Relaxed structures: amorphous Ca0.6Ta0.4O1.6 on 4H-SiC

The learned potential PET-MAD made the insulator by melting and quenching. DFT then relaxed each cell, the stacks only partly.

A periodic stack with two interfaces, and hydrogen caps where the channel is cut (C120Ca21H24O68Si120Ta14), relaxed in r2SCAN:
367
Lattice="9.2284 5.328 0 -9.2284 5.328 0 0 0 47.0398" pbc="T T T"
Si -0.037 0.031 0.032
Si -1.534 2.645 0.022
Si 0.046 5.345 0.018
Si 6.17 5.318 0.042
Si 4.599 7.963 0.05
Si 3.093 5.28 0.059
C -4.622 4.444 0.518
C 3.084 1.798 0.593
C -1.521 4.43 0.595
C 1.556 4.434 0.649
C 4.644 4.419 0.624
C -7.708 4.455 0.578
C -3.058 7.082 0.644
C 0.002 7.123 0.615
C 3.059 7.09 0.597
C 6.145 7.101 0.635
C -1.542 9.76 0.627
C -0.009 1.784 0.65
Si 0.002 1.779 2.523
Si 3.078 1.78 2.491
Si -7.696 4.443 2.493
Si -4.616 4.444 2.485
Si -1.534 4.439 2.503
Si 1.543 4.436 2.522
Si 4.621 4.43 2.522
Si -3.072 7.096 2.515
Si 0 7.111 2.501
Si 3.067 7.101 2.512
Si 6.152 7.103 2.532
Si -1.539 9.763 2.521
C -1.538 0.888 3.142
C 1.538 0.888 3.142
C -6.152 3.552 3.142
C -3.076 3.552 3.142
C 0 3.552 3.142
C 3.076 3.552 3.142
C 6.152 3.552 3.142
C -4.614 6.216 3.142
C -1.538 6.216 3.142
C 1.538 6.216 3.142
C 4.614 6.216 3.142
C 0 8.88 3.142
Si -1.538 0.888 5.036
Si 1.538 0.888 5.036
Si -6.152 3.552 5.036
Si -3.076 3.552 5.036
Si 0 3.552 5.036
Si 3.076 3.552 5.036
Si 6.152 3.552 5.036
Si -4.614 6.216 5.036
Si -1.538 6.216 5.036
Si 1.538 6.216 5.036
Si 4.614 6.216 5.036
Si 0 8.88 5.036
C -3.076 1.776 5.666
C 0 1.776 5.666
C 3.076 1.776 5.666
C -7.69 4.44 5.666
C -4.614 4.44 5.666
C -1.538 4.44 5.666
C 1.538 4.44 5.666
C 4.614 4.44 5.666
C 7.69 4.44 5.666
C -3.076 7.104 5.666
C 0 7.104 5.666
C 3.076 7.104 5.666
Si -3.076 1.776 7.554
Si 0 1.776 7.554
Si 3.076 1.776 7.554
Si -7.69 4.44 7.554
Si -4.614 4.44 7.554
Si -1.538 4.44 7.554
Si 1.538 4.44 7.554
Si 4.614 4.44 7.554
Si 7.69 4.44 7.554
Si -3.076 7.104 7.554
Si 0 7.104 7.554
Si 3.076 7.104 7.554
C 0 0 8.178
C -4.614 2.664 8.178
C -1.538 2.664 8.178
C 1.538 2.664 8.178
C 4.614 2.664 8.178
C -6.152 5.328 8.178
C -3.076 5.328 8.178
C 0 5.328 8.178
C 3.076 5.328 8.178
C 6.152 5.328 8.178
C -1.538 7.992 8.178
C 1.538 7.992 8.178
Si 0 0 10.071
Si -4.614 2.664 10.071
Si -1.538 2.664 10.071
Si 1.538 2.664 10.071
Si 4.614 2.664 10.071
Si -6.152 5.328 10.071
Si -3.076 5.328 10.071
Si 0 5.328 10.071
Si 3.076 5.328 10.071
Si 6.152 5.328 10.071
Si -1.538 7.992 10.071
Si 1.538 7.992 10.071
C -3.076 1.776 10.702
C 0 1.776 10.702
C 3.076 1.776 10.702
C -7.69 4.44 10.702
C -4.614 4.44 10.702
C -1.538 4.44 10.702
C 1.538 4.44 10.702
C 4.614 4.44 10.702
C 7.69 4.44 10.702
C -3.076 7.104 10.702
C 0 7.104 10.702
C 3.076 7.104 10.702
H -3.076 1.776 11.772
H 0 1.776 11.772
H 3.076 1.776 11.772
H -7.69 4.44 11.772
H -4.614 4.44 11.772
H -1.538 4.44 11.772
H 1.538 4.44 11.772
H 4.614 4.44 11.772
H 7.69 4.44 11.772
H -3.076 7.104 11.772
H 0 7.104 11.772
H 3.076 7.104 11.772
H -3.076 1.776 15.632
H 0 1.776 15.632
H 3.076 1.776 15.632
H -7.69 4.44 15.632
H -4.614 4.44 15.632
H -1.538 4.44 15.632
H 1.538 4.44 15.632
H 4.614 4.44 15.632
H 7.69 4.44 15.632
H -3.076 7.104 15.632
H 0 7.104 15.632
H 3.076 7.104 15.632
C -3.076 1.776 16.702
C 0 1.776 16.702
C 3.076 1.776 16.702
C -7.69 4.44 16.702
C -4.614 4.44 16.702
C -1.538 4.44 16.702
C 1.538 4.44 16.702
C 4.614 4.44 16.702
C 7.69 4.44 16.702
C -3.076 7.104 16.702
C 0 7.104 16.702
C 3.076 7.104 16.702
Si 0 0 17.333
Si -4.614 2.664 17.333
Si -1.538 2.664 17.333
Si 1.538 2.664 17.333
Si 4.614 2.664 17.333
Si -6.152 5.328 17.333
Si -3.076 5.328 17.333
Si 0 5.328 17.333
Si 3.076 5.328 17.333
Si 6.152 5.328 17.333
Si -1.538 7.992 17.333
Si 1.538 7.992 17.333
C 0 0 19.227
C -4.614 2.664 19.227
C -1.538 2.664 19.227
C 1.538 2.664 19.227
C 4.614 2.664 19.227
C -6.152 5.328 19.227
C -3.076 5.328 19.227
C 0 5.328 19.227
C 3.076 5.328 19.227
C 6.152 5.328 19.227
C -1.538 7.992 19.227
C 1.538 7.992 19.227
Si -3.076 1.776 19.85
Si 0 1.776 19.85
Si 3.076 1.776 19.85
Si -7.69 4.44 19.85
Si -4.614 4.44 19.85
Si -1.538 4.44 19.85
Si 1.538 4.44 19.85
Si 4.614 4.44 19.85
Si 7.69 4.44 19.85
Si -3.076 7.104 19.85
Si 0 7.104 19.85
Si 3.076 7.104 19.85
C -3.076 1.776 21.738
C 0 1.776 21.738
C 3.076 1.776 21.738
C -7.69 4.44 21.738
C -4.614 4.44 21.738
C -1.538 4.44 21.738
C 1.538 4.44 21.738
C 4.614 4.44 21.738
C 7.69 4.44 21.738
C -3.076 7.104 21.738
C 0 7.104 21.738
C 3.076 7.104 21.738
Si -1.538 0.888 22.368
Si 1.538 0.888 22.368
Si -6.152 3.552 22.368
Si -3.076 3.552 22.368
Si 0 3.552 22.368
Si 3.076 3.552 22.368
Si 6.152 3.552 22.368
Si -4.614 6.216 22.368
Si -1.538 6.216 22.368
Si 1.538 6.216 22.368
Si 4.614 6.216 22.368
Si 0 8.88 22.368
C -1.538 0.888 24.262
C 1.538 0.888 24.262
C -6.152 3.552 24.262
C -3.076 3.552 24.262
C 0 3.552 24.262
C 3.076 3.552 24.262
C 6.152 3.552 24.262
C -4.614 6.216 24.262
C -1.538 6.216 24.262
C 1.538 6.216 24.262
C 4.614 6.216 24.262
C 0 8.88 24.262
Si 0.001 1.775 24.932
Si -7.695 4.445 24.878
Si -1.531 4.435 24.899
Si 1.537 4.441 24.899
Si 4.613 4.429 24.929
Si 7.684 4.446 24.903
Si -4.61 4.454 24.923
Si -6.156 7.095 24.914
Si -3.076 7.099 24.885
Si -0.005 7.105 24.868
Si 3.081 7.1 24.876
Si 6.152 7.098 24.891
C -0.018 7.119 26.731
C 3.089 7.107 26.746
C -1.51 4.424 26.793
C 1.534 4.456 26.774
C 7.666 4.46 26.816
C -6.172 7.067 26.806
C -3.067 7.092 26.752
C 6.141 7.097 26.77
C 1.514 9.76 26.754
C 0.001 1.773 26.869
C 4.603 4.402 26.859
C -4.599 4.475 26.874
Si 1.537 7.974 27.29
Si -4.613 2.67 27.378
Si -1.569 2.657 27.441
Si 3.052 5.342 27.424
Si -2.984 5.355 27.439
Si 0.018 5.36 27.389
Si -1.56 8.002 27.364
Si -0.009 10.629 27.438
Si 1.575 2.702 27.481
Si -6.216 5.296 27.459
Si 6.12 5.344 27.459
Si -4.618 7.891 27.457
O 1.57 7.984 28.923
O -4.519 2.668 29.015
O 3.005 5.431 29.037
O -0.004 5.603 29.016
O -1.627 8.002 29.006
O -1.723 2.594 29.09
O 1.672 2.798 29.078
O -6.429 5.086 29.131
O 6.071 5.438 29.144
O -2.683 5.468 29.086
O -4.591 7.655 29.067
O 0.026 10.493 29.123
Ca 4.333 4.164 30.152
Ca 0.204 1.873 30.285
Ta -1.319 6.474 30.297
Ta 1.443 9.346 30.3
Ta -3.305 2.04 30.389
Ca -4.52 5.58 30.366
Ca 7.501 4.421 30.645
Ca 1.769 6.293 30.606
O -0.053 8.137 30.933
O -1.786 1.387 31.398
O 2.629 8.433 31.354
O -3.469 3.603 31.453
O -0.327 5.408 31.545
O 4.647 6.379 31.452
O -2.767 6.722 31.463
O -8.035 5.504 31.611
O 5.635 4.069 32.124
Ca -1.394 3.597 32.405
O 0.898 2.652 32.636
O -5.498 5.803 32.552
Ca -5.266 3.214 33.033
Ta 2.065 1.208 33.126
Ta 4.91 5.418 33.313
Ca -3.862 7.409 33.308
O 3.083 5.387 33.363
O 5.534 7.074 34.043
O 3.112 2.477 34.16
Ca 1.475 4.186 34.272
O -1.622 4.34 34.51
O -7.863 5.685 34.687
O 5.389 4.228 34.786
O 2.311 8.052 34.947
O -0.886 7.652 35.403
O -3.335 6.535 35.516
Ta -1.623 5.772 35.703
Ca -2.737 2.602 35.923
O 0.61 5.71 35.891
Ca 7.27 4.238 36.085
Ta 0.98 7.624 36.058
Ca 4.112 2.932 36.201
O -1.103 1.092 36.302
O 1.288 2.724 36.332
Ta 0.728 0.95 36.393
O 0.399 9.486 36.734
O -1.624 4.824 37.26
O 5.151 6.862 37.321
O 5.802 3.975 37.75
O 3.069 4.638 37.764
Ca 0.76 4.376 37.922
O 1.387 7.546 37.97
O -7.695 5.888 38.109
Ta 4.705 5.383 38.283
Ta 1.147 9.376 38.727
O -6.547 3.953 39.794
O -0.317 9.486 39.776
O 0.364 3.322 39.966
O 4.945 5.79 40.11
Ca 3.609 7.579 41.104
Ca 6.953 4.745 41.253
Ca -5.775 5.634 41.274
Ta 0.562 2.927 41.738
O 1.954 1.728 42.093
O -6.067 3.933 42.564
O 0.945 4.454 42.627
O -0.968 2.418 42.808
O 8.552 5.143 42.897
O -3.087 8.808 42.854
O -4.354 6.372 43.048
O 3.258 6.404 42.979
O 6.008 6.376 43.092
O -1.389 6.439 43.158
Ca 1.013 6.444 43.822
Ta -2.844 7.331 43.916
Ca 1.33 9.843 43.975
Ta -1.508 0.931 44.105
Ca 3.067 2.34 44.09
Ca -1.159 4.36 44.134
Ca -4.685 4.486 44.209
Ta 4.493 6.21 44.313
O -2.939 5.377 45.335
O -6.292 5.457 45.328
O 1.529 8.051 45.326
O -0.237 0.145 45.416
O -1.613 2.509 45.394
O 1.422 2.683 45.396
O 3.293 5.226 45.422
O 6.182 5.445 45.379
O 4.575 7.787 45.355
O -4.388 7.925 45.382
O -1.672 8.005 45.391
O 0.159 5.367 45.463
Si 1.513 2.675 46.988
Si -3.031 5.343 46.989
Si -6.198 5.377 46.971
Si -4.56 7.963 47.014
Si -1.548 7.981 47.013
Si 1.516 8.003 46.957

A periodic stack with two interfaces, and hydrogen caps where the channel is cut (C120Ca21H24O68Si120Ta14), relaxed in r2SCAN:
367
Lattice="9.2284 5.328 0 -9.2284 5.328 0 0 0 47.9642" pbc="T T T"
Si -3.047 5.343 0.038
Si 1.567 8.004 0.034
Si -4.619 2.698 0.127
Si 3.099 5.307 0.146
Si 6.131 5.317 0.065
C -0.021 1.766 0.537
C -1.489 4.433 0.538
C 3.087 1.789 0.598
C 7.684 4.436 0.606
C -7.668 4.457 0.592
C -3.047 7.118 0.588
C 0.018 7.109 0.594
C 1.549 4.416 0.658
C 4.633 4.423 0.675
C -4.589 4.473 0.661
C 3.082 7.11 0.682
C 6.146 7.1 0.655
Si -3.071 1.773 2.534
Si -0.006 1.772 2.473
Si 3.078 1.778 2.488
Si -7.686 4.447 2.493
Si -1.522 4.435 2.485
Si 1.535 4.43 2.524
Si 4.62 4.43 2.539
Si -4.613 4.453 2.529
Si -3.071 7.11 2.491
Si 0 7.103 2.497
Si 3.073 7.107 2.548
Si -1.54 9.764 2.501
C -1.538 0.888 3.142
C 1.538 0.888 3.142
C -6.152 3.552 3.142
C -3.076 3.552 3.142
C 0 3.552 3.142
C 3.076 3.552 3.142
C 6.152 3.552 3.142
C -4.614 6.216 3.142
C -1.538 6.216 3.142
C 1.538 6.216 3.142
C 4.614 6.216 3.142
C 0 8.88 3.142
Si -1.538 0.888 5.036
Si 1.538 0.888 5.036
Si -6.152 3.552 5.036
Si -3.076 3.552 5.036
Si 0 3.552 5.036
Si 3.076 3.552 5.036
Si 6.152 3.552 5.036
Si -4.614 6.216 5.036
Si -1.538 6.216 5.036
Si 1.538 6.216 5.036
Si 4.614 6.216 5.036
Si 0 8.88 5.036
C -3.076 1.776 5.666
C 0 1.776 5.666
C 3.076 1.776 5.666
C -7.69 4.44 5.666
C -4.614 4.44 5.666
C -1.538 4.44 5.666
C 1.538 4.44 5.666
C 4.614 4.44 5.666
C 7.69 4.44 5.666
C -3.076 7.104 5.666
C 0 7.104 5.666
C 3.076 7.104 5.666
Si -3.076 1.776 7.554
Si 0 1.776 7.554
Si 3.076 1.776 7.554
Si -7.69 4.44 7.554
Si -4.614 4.44 7.554
Si -1.538 4.44 7.554
Si 1.538 4.44 7.554
Si 4.614 4.44 7.554
Si 7.69 4.44 7.554
Si -3.076 7.104 7.554
Si 0 7.104 7.554
Si 3.076 7.104 7.554
C 0 0 8.178
C -4.614 2.664 8.178
C -1.538 2.664 8.178
C 1.538 2.664 8.178
C 4.614 2.664 8.178
C -6.152 5.328 8.178
C -3.076 5.328 8.178
C 0 5.328 8.178
C 3.076 5.328 8.178
C 6.152 5.328 8.178
C -1.538 7.992 8.178
C 1.538 7.992 8.178
Si 0 0 10.071
Si -4.614 2.664 10.071
Si -1.538 2.664 10.071
Si 1.538 2.664 10.071
Si 4.614 2.664 10.071
Si -6.152 5.328 10.071
Si -3.076 5.328 10.071
Si 0 5.328 10.071
Si 3.076 5.328 10.071
Si 6.152 5.328 10.071
Si -1.538 7.992 10.071
Si 1.538 7.992 10.071
C -3.076 1.776 10.702
C 0 1.776 10.702
C 3.076 1.776 10.702
C -7.69 4.44 10.702
C -4.614 4.44 10.702
C -1.538 4.44 10.702
C 1.538 4.44 10.702
C 4.614 4.44 10.702
C 7.69 4.44 10.702
C -3.076 7.104 10.702
C 0 7.104 10.702
C 3.076 7.104 10.702
H -3.076 1.776 11.772
H 0 1.776 11.772
H 3.076 1.776 11.772
H -7.69 4.44 11.772
H -4.614 4.44 11.772
H -1.538 4.44 11.772
H 1.538 4.44 11.772
H 4.614 4.44 11.772
H 7.69 4.44 11.772
H -3.076 7.104 11.772
H 0 7.104 11.772
H 3.076 7.104 11.772
H -3.076 1.776 15.632
H 0 1.776 15.632
H 3.076 1.776 15.632
H -7.69 4.44 15.632
H -4.614 4.44 15.632
H -1.538 4.44 15.632
H 1.538 4.44 15.632
H 4.614 4.44 15.632
H 7.69 4.44 15.632
H -3.076 7.104 15.632
H 0 7.104 15.632
H 3.076 7.104 15.632
C -3.076 1.776 16.702
C 0 1.776 16.702
C 3.076 1.776 16.702
C -7.69 4.44 16.702
C -4.614 4.44 16.702
C -1.538 4.44 16.702
C 1.538 4.44 16.702
C 4.614 4.44 16.702
C 7.69 4.44 16.702
C -3.076 7.104 16.702
C 0 7.104 16.702
C 3.076 7.104 16.702
Si 0 0 17.333
Si -4.614 2.664 17.333
Si -1.538 2.664 17.333
Si 1.538 2.664 17.333
Si 4.614 2.664 17.333
Si -6.152 5.328 17.333
Si -3.076 5.328 17.333
Si 0 5.328 17.333
Si 3.076 5.328 17.333
Si 6.152 5.328 17.333
Si -1.538 7.992 17.333
Si 1.538 7.992 17.333
C 0 0 19.227
C -4.614 2.664 19.227
C -1.538 2.664 19.227
C 1.538 2.664 19.227
C 4.614 2.664 19.227
C -6.152 5.328 19.227
C -3.076 5.328 19.227
C 0 5.328 19.227
C 3.076 5.328 19.227
C 6.152 5.328 19.227
C -1.538 7.992 19.227
C 1.538 7.992 19.227
Si -3.076 1.776 19.85
Si 0 1.776 19.85
Si 3.076 1.776 19.85
Si -7.69 4.44 19.85
Si -4.614 4.44 19.85
Si -1.538 4.44 19.85
Si 1.538 4.44 19.85
Si 4.614 4.44 19.85
Si 7.69 4.44 19.85
Si -3.076 7.104 19.85
Si 0 7.104 19.85
Si 3.076 7.104 19.85
C -3.076 1.776 21.738
C 0 1.776 21.738
C 3.076 1.776 21.738
C -7.69 4.44 21.738
C -4.614 4.44 21.738
C -1.538 4.44 21.738
C 1.538 4.44 21.738
C 4.614 4.44 21.738
C 7.69 4.44 21.738
C -3.076 7.104 21.738
C 0 7.104 21.738
C 3.076 7.104 21.738
Si -1.538 0.888 22.369
Si 1.538 0.888 22.369
Si -6.152 3.552 22.369
Si -3.076 3.552 22.369
Si 0 3.552 22.369
Si 3.076 3.552 22.369
Si 6.152 3.552 22.369
Si -4.614 6.216 22.369
Si -1.538 6.216 22.369
Si 1.538 6.216 22.369
Si 4.614 6.216 22.369
Si 0 8.88 22.369
C -1.538 0.888 24.262
C 1.538 0.888 24.262
C -6.152 3.552 24.262
C -3.076 3.552 24.262
C 0 3.552 24.262
C 3.076 3.552 24.262
C 6.152 3.552 24.262
C -4.614 6.216 24.262
C -1.538 6.216 24.262
C 1.538 6.216 24.262
C 4.614 6.216 24.262
C 0 8.88 24.262
Si -3.075 1.779 24.906
Si -0.005 1.773 24.891
Si -4.619 4.439 24.928
Si -1.54 4.443 24.874
Si 1.537 4.426 24.888
Si 4.611 4.441 24.878
Si 7.69 4.439 24.867
Si -6.156 7.1 24.901
Si -3.082 7.099 24.887
Si -0.008 7.109 24.895
Si 3.083 7.103 24.91
Si 1.541 9.765 24.884
C 7.673 4.436 26.741
C -1.539 4.458 26.74
C -3.066 1.788 26.821
C -0.027 1.753 26.784
C 1.527 4.397 26.776
C 4.605 4.439 26.757
C -6.173 7.091 26.809
C -3.111 7.093 26.786
C -0.032 7.117 26.801
C 3.087 7.092 26.808
C 1.53 9.752 26.755
C -4.626 4.443 26.877
Si 0.013 5.323 27.343
Si 6.147 5.325 27.345
Si 1.497 2.61 27.429
Si -1.521 2.71 27.412
Si 4.581 2.673 27.377
Si -3.054 5.326 27.423
Si 3.053 5.296 27.404
Si -1.604 8.012 27.383
Si 1.537 7.981 27.404
Si -0.015 10.614 27.353
Si -4.599 2.656 27.51
Si -6.208 5.313 27.462
O 4.589 2.778 29.046
O -1.476 2.946 29.037
O 2.998 5.197 29.018
O 6.158 5.23 29.009
O 0.031 5.294 28.98
O 1.553 7.954 29.016
O -1.852 8.179 29.024
O 0.031 10.517 29.001
O 1.43 2.387 29.081
O -2.887 5.334 29.093
O -6.391 5.351 29.113
O -4.51 2.624 29.154
Ta 5.924 3.668 30.218
Ca 3.061 6.981 30.205
Ta 1.186 0.732 30.343
Ta -1.316 4.753 30.255
Ca -2.704 1.702 30.407
Ca -0.074 8.197 30.428
Ca 2.603 3.646 30.539
Ca -4.697 5.492 30.591
O -0.372 1.41 31.224
O -1.213 6.342 31.172
O 4.818 4.884 31.314
O 2.569 1.54 31.384
O -3.857 7.462 31.373
O -2.454 3.773 31.487
O 0.156 4.073 31.621
O -1.929 9.076 31.623
O 1.195 9.843 31.604
O 1.688 7.232 32.16
Ta -0.863 2.815 32.808
O -5.437 4.4 32.759
O -2.338 1.591 32.978
Ca 8.509 5.143 33.112
Ca -0.228 5.944 33.121
Ta -3.207 8.093 33.127
Ta 2.263 8.715 33.197
Ca 5.076 5.74 33.587
Ca -6.617 6.55 33.614
O 0.431 1.889 33.768
O 4.268 2.869 33.782
O -2.405 6.63 33.87
O -1.287 4.081 34.147
O 6.661 4.234 34.114
Ca -3.54 4.708 34.273
O 1.155 9.72 34.327
O 2.917 7.73 34.708
O 0.616 6.094 35.161
O 3.973 5.306 35.434
O -5.342 6.018 35.551
Ta 2.285 5.94 36.011
Ca 3.883 3.169 36.076
Ca -0.753 4.63 36.363
O -3.068 4.735 36.486
Ca 1.957 9.053 36.461
O 1.87 4.28 36.832
Ta -4.556 5.62 37.299
O 2.173 7.002 37.503
O -5.991 4.647 37.861
O -4.539 7.452 37.861
O -0.652 4.864 38.637
Ca 1.622 5.009 39.167
O -3.724 5.361 39.187
Ta -2.038 5.029 39.914
Ca -4.319 7.518 40.175
O 3.17 3.633 40.373
O -1.974 6.617 40.859
O -2.229 3.563 40.97
O 1.276 5.388 41.327
O 4.105 6.039 41.533
Ta 3.006 4.66 41.979
Ca -3.576 2.151 42.072
Ca -0.301 6.68 42.475
O 4.013 3.506 43.098
O -1.177 8.759 43.639
O 6.528 6.341 43.737
O -1.29 5.095 43.801
O -3.946 6.505 43.815
O 1.778 4.657 43.883
O -3.79 3.508 44.022
O -7.85 4.721 44.099
O 1.073 7.373 44.08
Ta -2.977 5.151 44.513
O 3.818 6.687 44.5
Ca 5.975 3.505 44.602
Ca 3.169 1.902 44.94
Ca -6.028 3.683 44.88
Ta 0.122 8.997 44.938
Ca -0.042 3.486 44.963
Ta 2.023 6.033 45.118
Ta 5.727 6.956 45.257
O -1.859 2.556 46.202
O -1.393 8.081 46.235
O 1.5 2.65 46.274
O 4.677 2.753 46.298
O -5.982 5.383 46.292
O 0.392 5.379 46.255
O 5.994 5.416 46.339
O 1.628 7.959 46.328
O -0.081 10.441 46.283
O -2.957 5.332 46.353
O -4.606 2.769 46.465
O 3.094 5.301 46.495
Si -1.588 2.637 47.897
Si 1.546 2.652 47.9
Si 4.632 2.673 47.909
Si 0.094 5.346 47.914
Si -6.11 5.357 47.906
Si -1.509 8.002 47.871
Si -0.007 10.626 47.903
